Relaxed surfaces of Hg3CdTe4 (P-43m)

Miller indices refer to the conventional cell with roughly a = 6.6 Å. A slab's termination, or an adsorbate's site, needn't be the most stable one. Unless it was free, the lattice is the bulk crystal's, which may come from another functional.

A (110) slab (2 Cd, 6 Hg and 8 Te atoms), relaxed in r2SCAN+rVV10 with the first 8 atoms held:
16
Lattice="6.5249 0 0 0 9.2277 0 0 0 21.3045" pbc="T T F"
Hg 0 0 9.501
Te 4.896 2.311 9.501
Cd 0 4.614 9.501
Te 4.896 6.917 9.501
Te 1.629 0 11.811
Hg 3.262 2.307 11.808
Te 1.629 4.614 11.804
Hg 3.262 6.921 11.808
Te 1.391 0 7.029
Te 1.387 4.614 7.031
Hg 2.689 2.308 7.807
Hg 2.689 6.92 7.807
Cd 5.954 0 13.5
Hg 5.949 4.614 13.511
Te 4.644 2.303 14.285
Te 4.644 6.925 14.285

A (110) slab (2 Cd, 6 Hg and 8 Te atoms), relaxed in r2SCAN+rVV10 with the first 8 atoms held:
16
Lattice="6.5249 0 0 0 9.2277 0 0 0 21.3045" pbc="T T F"
Te 4.644 2.303 5.77
Te 4.644 6.925 5.77
Hg 5.949 4.614 6.543
Cd 5.954 0 6.555
Te 1.629 0 8.243
Hg 3.262 2.307 8.247
Hg 3.262 6.921 8.247
Te 1.629 4.614 8.251
Te 4.944 2.295 10.516
Te 4.944 6.932 10.516
Cd 0.071 4.614 10.639
Hg 0.148 0 10.675
Hg 2.792 2.316 12.255
Hg 2.792 6.912 12.255
Te 1.514 0 13.105
Te 1.478 4.614 13.07

A (110) slab with O added as an adsorbate (2 Cd, 6 Hg, 1 O and 8 Te atoms), relaxed in r2SCAN+rVV10 with the first 8 atoms held:
17
Lattice="6.5249 0 0 0 9.2277 0 0 0 21.3045" pbc="T T F"
Te 1.391 0 5.779
Te 1.387 4.614 5.781
Hg 2.689 2.308 6.557
Hg 2.689 6.92 6.557
Hg 0 0 8.251
Te 4.896 2.311 8.251
Cd 0 4.614 8.251
Te 4.896 6.917 8.251
Te 1.782 0.117 10.407
Te 1.603 4.6 10.593
Hg 3.251 6.91 10.579
Hg 3.63 2.389 10.786
Hg 5.929 4.952 12.25
Cd 6.381 9.022 12.291
Te 4.547 7.195 13.078
Te 4.702 2.683 13.326
O 6.264 1.61 13.39

A (110) slab with O added as an adsorbate (2 Cd, 6 Hg, 1 O and 8 Te atoms), relaxed in r2SCAN+rVV10 with the first 8 atoms held:
17
Lattice="6.5249 0 0 0 9.2277 0 0 0 21.3045" pbc="T T F"
Te 4.644 2.303 5.77
Te 4.644 6.925 5.77
Hg 5.949 4.614 6.543
Cd 5.954 0 6.555
Te 1.629 0 8.243
Hg 3.262 2.307 8.247
Hg 3.262 6.921 8.247
Te 1.629 4.614 8.251
Te 4.945 2.22 10.487
Cd 6.441 4.614 10.526
Te 4.945 7.008 10.487
Hg 0.254 0 10.694
Hg 2.966 2.31 12.419
Hg 2.966 6.918 12.419
O 0.274 4.614 12.638
Te 1.548 0 13.135
Te 1.92 4.614 13.596

A (110) slab with S added as an adsorbate (2 Cd, 6 Hg, 1 S and 8 Te atoms), relaxed in r2SCAN+rVV10 with the first 8 atoms held:
17
Lattice="6.5249 0 0 0 9.2277 0 0 0 21.3045" pbc="T T F"
Te 1.391 0 5.779
Te 1.387 4.614 5.781
Hg 2.689 2.308 6.557
Hg 2.689 6.92 6.557
Hg 0 0 8.251
Te 4.896 2.311 8.251
Cd 0 4.614 8.251
Te 4.896 6.917 8.251
Te 1.715 0.013 10.449
Te 1.608 4.511 10.601
Hg 3.244 6.821 10.583
Hg 3.648 2.11 10.766
Hg 5.954 5.157 12.13
Cd 6.388 9.226 12.505
Te 4.542 7.303 13.068
Te 4.507 2.936 13.266
S 0.131 2.037 13.844

A (110) slab with S added as an adsorbate (2 Cd, 6 Hg, 1 S and 8 Te atoms), relaxed in r2SCAN+rVV10 with the first 8 atoms held:
17
Lattice="6.5249 0 0 0 9.2277 0 0 0 21.3045" pbc="T T F"
Te 4.644 2.303 5.77
Te 4.644 6.925 5.77
Hg 5.949 4.614 6.543
Cd 5.954 0 6.555
Te 1.629 0 8.243
Hg 3.262 2.307 8.247
Hg 3.262 6.921 8.247
Te 1.629 4.614 8.251
Te 4.984 2.247 10.447
Te 4.984 6.981 10.447
Cd 0.059 4.614 10.633
Hg 0.247 0 10.692
Hg 3.113 2.22 12.477
Hg 3.113 7.008 12.477
Te 1.568 0 13.142
S 0.211 4.614 13.131
Te 2.498 4.614 13.832

A (110) slab with S added as an adsorbate (2 Cd, 6 Hg, 1 S and 8 Te atoms), relaxed in r2SCAN+rVV10 with the first 8 atoms held:
17
Lattice="6.5249 0 0 0 9.2277 0 0 0 21.3045" pbc="T T F"
Te 1.391 0 5.779
Te 1.387 4.614 5.781
Hg 2.689 2.308 6.557
Hg 2.689 6.92 6.557
Hg 0 0 8.251
Te 4.896 2.311 8.251
Cd 0 4.614 8.251
Te 4.896 6.917 8.251
Te 1.732 4.632 10.451
Te 1.618 9.223 10.545
Hg 3.457 2.333 10.638
Hg 3.41 6.967 10.688
Cd 6.085 9.188 12.412
Hg 6.396 4.711 12.507
Te 4.774 6.811 13.146
Te 4.03 1.872 13.293
S 6.394 2.419 13.654
